Relaxed point defects in Zr2Ti2N3 (C2/m)

Each is one defect in a periodic cell, named by the atoms that it adds and removes. Nearby atoms may have rearranged, and its site needn't be the most stable one. Unless it was free, the lattice is the bulk crystal's, which may come from another functional.

One Ti vacancy (N27Ti17Zr18), relaxed in r2SCAN:
62
Lattice="0 -9.4718 0 -6.8346 4.7359 5.0988 -9.2275 0 -5.099" pbc="T T T"
N -9.221 -6.324 -5.076
N -9.221 -3.148 -5.076
N -6.896 -4.736 -3.798
Ti -8.156 -6.29 -3.322
Ti -8.156 -3.182 -3.322
Ti -6.421 -7.959 -1.825
Ti -11.732 -6.316 -1.786
Ti -6.378 -4.736 -1.781
Ti -11.732 -3.156 -1.786
Ti -6.421 -1.513 -1.825
Ti -11.759 0 -1.776
N -7.677 -6.337 -1.321
N -13.046 -4.736 -1.277
N -7.677 -3.134 -1.321
N -13.031 -1.589 -1.29
N -13.031 1.589 -1.29
N -7.668 0 -1.237
Zr -3.891 -6.32 -0.788
Zr -9.251 -4.736 -0.788
Zr -3.891 -3.152 -0.788
Zr -9.21 -1.55 -0.77
Zr -14.597 0 -0.802
Zr -3.89 0 -0.782
Zr -9.21 1.55 -0.77
Zr -14.615 -3.193 -0.709
Zr -14.615 3.193 -0.709
N -10.715 -6.304 0.005
N -5.356 -4.736 -0.002
N -10.715 -3.168 0.005
N -5.363 -1.572 -0.015
N -10.676 0 -0.025
N -5.363 1.572 -0.015
Zr -1.452 -7.925 0.756
Zr -6.825 -6.324 0.757
Zr -12.243 -4.736 0.814
Zr -1.478 -4.736 0.792
Zr -6.825 -3.148 0.757
Zr -12.133 -1.555 0.783
Zr -1.452 -1.547 0.756
Zr -6.791 0 0.847
Zr -12.133 1.555 0.783
N -3.037 -6.317 1.299
N -8.398 -4.736 1.271
N -3.037 -3.154 1.299
N -13.684 -3.051 1.297
N -8.384 -1.574 1.296
N -3.033 0 1.304
N -8.384 1.574 1.296
N -13.684 3.051 1.297
Ti -4.341 -4.736 1.804
Ti -9.692 -3.149 1.789
Ti -4.327 -1.577 1.8
Ti -9.681 0 1.805
Ti -4.327 1.577 1.8
Ti -9.692 3.149 1.789
Ti -7.882 -4.736 3.257
Ti -7.85 -1.579 3.308
Ti -7.85 1.579 3.308
N -9.151 -3.158 3.8
N -9.154 0 3.812
N -9.151 3.158 3.8
N -6.865 -4.736 5.057

One N vacancy (N26Ti18Zr18), relaxed in r2SCAN:
62
Lattice="0 -9.4718 0 -6.8346 4.7359 5.0988 -9.2275 0 -5.099" pbc="T T T"
N -9.217 0 -5.06
N -6.906 -7.887 -3.795
N -6.915 -4.736 -3.801
N -6.906 -1.585 -3.795
Ti -8.206 -6.325 -3.298
Ti -8.206 -3.147 -3.298
Ti -8.211 0 -3.263
Ti -6.338 -7.791 -1.811
Ti -11.736 -6.317 -1.793
Ti -6.352 -4.736 -1.808
Ti -11.736 -3.155 -1.793
Ti -6.338 -1.681 -1.811
Ti -11.711 0 -1.795
N -7.671 -6.293 -1.301
N -13.028 -4.736 -1.29
N -7.671 -3.178 -1.301
N -13.033 -1.576 -1.297
N -13.033 1.576 -1.297
Zr -3.892 -6.309 -0.812
Zr -9.24 -4.736 -0.793
Zr -14.594 -3.164 -0.768
Zr -3.892 -3.162 -0.812
Zr -9.277 -1.604 -0.784
Zr -14.595 0 -0.79
Zr -3.902 0 -0.782
Zr -9.277 1.604 -0.784
Zr -14.594 3.164 -0.768
N -5.36 -7.895 -0.014
N -10.71 -6.309 -0.002
N -5.349 -4.736 0.006
N -10.71 -3.163 -0.002
N -5.36 -1.577 -0.014
N -10.707 0 0
Zr -1.482 -7.887 0.786
Zr -6.829 -6.325 0.775
Zr -12.185 -4.736 0.803
Zr -1.467 -4.736 0.798
Zr -6.829 -3.146 0.775
Zr -12.159 -1.564 0.79
Zr -1.482 -1.585 0.786
Zr -12.159 1.564 0.79
Zr -6.8 0 0.851
N -3.041 -6.309 1.294
N -8.389 -4.736 1.299
N -3.041 -3.163 1.294
N -8.387 -1.584 1.289
N -3.043 0 1.295
N -8.387 1.584 1.289
Ti -4.336 -4.736 1.788
Ti -9.686 -3.156 1.798
Ti -4.341 -1.57 1.796
Ti -9.66 0 1.772
Ti -4.341 1.57 1.796
Ti -9.686 3.156 1.798
Ti -7.852 -4.736 3.312
Ti -7.85 -1.577 3.299
Ti -7.85 1.577 3.299
N -9.153 -3.159 3.803
N -9.141 0 3.804
N -9.153 3.159 3.803
N -6.834 -1.579 5.098
N -6.834 1.579 5.098
